Relaxed structures: SrLaTi2O6

One point defect at a time was put into SrLaTi2O6: O vacancy (4-fold site); La-on-Ti antisite; La-on-Sr antisite. The perfect cell has 40 atoms. Its lattice was held, and the atoms relaxed.

A neutral O vacancy (4-fold site) in SrLaTi2O6 (I-42m), 40-atom cell, relaxed in r2SCAN:
39
Lattice="5.5185 5.5185 0 -5.5185 5.5185 0 0 -5.5185 7.9069" pbc="T T T"
La -2.761 2.761 0
Sr -5.514 5.514 0.009
La -2.723 8.241 0.029
O 1.21 4.308 1.796
O 1.572 1.574 1.933
O 3.944 3.947 1.933
Ti -0.002 2.764 1.96
O -1.572 3.949 1.954
O -4.331 4.331 1.963
Ti -2.759 5.518 1.977
Ti 2.755 5.521 1.96
O 1.569 7.09 1.954
Ti 0 8.277 1.977
O -1.185 6.703 2.084
O -1.173 1.173 2.18
Sr -2.755 2.755 3.938
Sr 2.747 2.771 3.945
O 0.094 2.878 3.938
O 2.64 5.425 3.938
La 0.015 5.503 3.946
O 0.038 -2.704 3.977
La -0.002 0.002 3.957
O 2.704 -0.038 3.977
O -1.535 1.535 5.828
Ti 0.007 -2.767 5.928
O -1.215 -1.24 5.889
Ti -2.77 -0.004 5.92
Ti 2.767 -0.007 5.928
O -4.348 1.181 5.895
O 1.24 1.215 5.889
Ti 0.004 2.77 5.92
O -1.181 4.348 5.895
O 1.585 -1.585 6.143
O 1.58 3.938 6.062
O -0.179 -2.898 7.886
Sr -0.014 0.014 7.878
O -2.696 0.084 7.903
O 2.898 0.179 7.886
O -0.084 2.696 7.903

A neutral O vacancy (4-fold site) in SrLaTi2O6 (I-42m), 40-atom cell, relaxed in PBEsol:
39
Lattice="5.4845 5.4845 0 -5.4845 5.4845 0 0 -5.4845 7.8678" pbc="T T T"
Sr -0.001 0.001 0.008
La -2.752 2.752 0.011
La -2.697 8.181 0.031
O 1.188 4.297 1.784
O 1.575 1.579 1.921
Ti -0.003 2.748 1.947
O -1.577 3.912 1.946
O 3.905 3.91 1.921
Ti 2.737 5.488 1.947
O 1.572 7.062 1.946
O -4.319 4.319 1.956
Ti -2.744 5.486 1.969
Ti -0.001 8.228 1.969
O -1.165 6.65 2.069
O -1.153 1.153 2.177
La 0.001 -0.001 3.941
Sr -2.735 2.735 3.918
Sr 2.728 2.756 3.927
O 0.095 2.866 3.917
O 2.618 5.39 3.917
La 0.019 5.466 3.92
O 0.036 -2.69 3.958
O 2.69 -0.036 3.958
O -1.536 1.536 5.801
Ti 0.012 -2.746 5.899
O -1.196 -1.222 5.857
Ti -2.755 -0.004 5.889
Ti 2.746 -0.012 5.899
O -4.334 1.161 5.866
O 1.222 1.196 5.857
Ti 0.004 2.755 5.889
O -1.161 4.334 5.866
O 1.589 3.896 6.031
O 1.589 -1.589 6.12
O -0.189 -2.883 7.846
Sr -0.017 0.017 7.836
O 2.883 0.189 7.846
O -2.68 0.081 7.863
O -0.081 2.68 7.863

A neutral La-on-Ti antisite in SrLaTi2O6 (I-42m), 40-atom cell, relaxed in r2SCAN:
40
Lattice="5.5185 5.5185 0 -5.5185 5.5185 0 0 -5.5185 7.9069" pbc="T T T"
O -0.065 2.49 0.017
O -2.744 5.703 0.012
O 3.837 3.507 1.593
O -1.726 3.831 1.85
O -4.462 4.415 1.837
O 0.917 4.372 1.793
La 2.889 5.5 1.909
Ti -0.002 2.779 1.962
Ti -2.765 5.53 1.99
Ti 0.011 8.295 1.977
O 1.625 1.622 2.06
O -1.129 6.556 2.145
O 1.485 7.233 2.337
O -0.945 1.276 2.583
La 0.083 5.56 3.95
O -0.125 -2.434 3.955
Sr 2.824 2.671 3.963
Sr -2.617 2.791 4.024
O 0.034 3.183 4.028
O -2.787 5.299 3.952
La 0.196 -0.04 4.104
O 2.621 5.134 4.124
O 4.25 1.292 5.642
O 1.409 1.437 5.635
O -1.328 1.337 5.786
O -4.097 1.433 5.767
Ti -0.036 -2.76 5.924
Ti -2.756 -0.012 5.936
Ti 2.788 0.008 5.893
Ti 0.02 2.773 5.934
O -1.434 -1.433 6.131
O 1.339 -1.333 6.146
O -1.459 4.075 6.204
O 1.319 4.202 6.208
O 2.784 0.598 7.678
La -2.9 2.599 7.76
Sr -0.012 5.523 7.78
La -2.86 -2.571 7.858
Sr -0.105 0.035 7.852
O 0.172 2.488 7.894

A neutral La-on-Ti antisite in SrLaTi2O6 (I-42m), 40-atom cell, relaxed in PBEsol:
40
Lattice="5.4845 5.4845 0 -5.4845 5.4845 0 0 -5.4845 7.8678" pbc="T T T"
O -0.21 2.543 0.022
O -2.626 5.599 0.015
O 3.756 3.447 1.8
O 0.845 4.389 1.807
O -4.494 4.46 1.838
O 1.637 1.651 1.929
O -1.738 3.808 1.943
La 2.838 5.448 1.933
O 1.624 7.348 1.899
Ti -0.009 2.756 1.95
Ti -2.762 5.489 1.976
Ti 0.005 8.251 1.983
O -1.084 6.497 2.153
O -0.936 1.242 2.6
O 0.134 -2.549 3.933
O -2.855 5.323 3.929
Sr -2.687 2.733 3.97
Sr 2.726 2.669 3.976
O 0.161 3.066 3.993
La -0.049 5.441 3.98
La 0.181 -0.077 4.121
O 2.361 5.234 4.107
O 4.157 1.374 5.564
O -1.385 1.371 5.711
O 1.347 1.351 5.774
Ti -0.009 -2.752 5.913
O -1.346 -1.351 5.902
Ti -2.745 -0.018 5.917
Ti 2.775 0.008 5.876
O -4.121 1.367 5.94
Ti 0.013 2.745 5.896
O -1.363 4.127 5.967
O 1.41 -1.382 6.19
O 1.384 4.082 6.223
O 2.998 0.517 7.661
La -2.723 2.573 7.73
Sr 0.04 5.523 7.734
La -2.777 -2.6 7.833
Sr -0.076 0.056 7.805
O -0.111 2.558 7.839

A neutral La-on-Sr antisite in SrLaTi2O6 (I-42m), 40-atom cell, relaxed in r2SCAN:
{"group": "I-4m2", "cell": {"a": 7.804, "c": 15.814}, "sites": [["La", "2a", 0, 0, 0], ["La", "4e", 0, 0, 0.2507], ["La", "4f", 0, 0.5, 0.0009], ["O", "8g", 0.2447, 0.2447, 0], ["O", "8h", 0.2481, 0.2519, 0.75], ["O", "8i", 0, 0.2044, 0.8747], ["O", "8i", 0, 0.2107, 0.3739], ["O", "8i", 0, 0.289, 0.1233], ["O", "8i", 0, 0.2912, 0.6215], ["Sr", "2b", 0, 0, 0.5], ["Sr", "2c", 0, 0.5, 0.25], ["Sr", "2d", 0, 0.5, 0.75], ["Ti", "16j", 0.2494, 0.2497, 0.3747]]}

A neutral La-on-Sr antisite in SrLaTi2O6 (I-42m), 40-atom cell, relaxed in PBEsol:
{"group": "I-4m2", "cell": {"a": 7.756, "c": 15.736}, "sites": [["La", "2a", 0, 0, 0], ["La", "4e", 0, 0, 0.2507], ["La", "4f", 0, 0.5, 0.001], ["O", "8g", 0.2443, 0.2443, 0], ["O", "8h", 0.2479, 0.2521, 0.75], ["O", "8i", 0, 0.2023, 0.8746], ["O", "8i", 0, 0.2089, 0.374], ["O", "8i", 0, 0.2908, 0.1234], ["O", "8i", 0, 0.2931, 0.6213], ["Sr", "2b", 0, 0, 0.5], ["Sr", "2c", 0, 0.5, 0.25], ["Sr", "2d", 0, 0.5, 0.75], ["Ti", "16j", 0.2496, 0.2498, 0.3747]]}
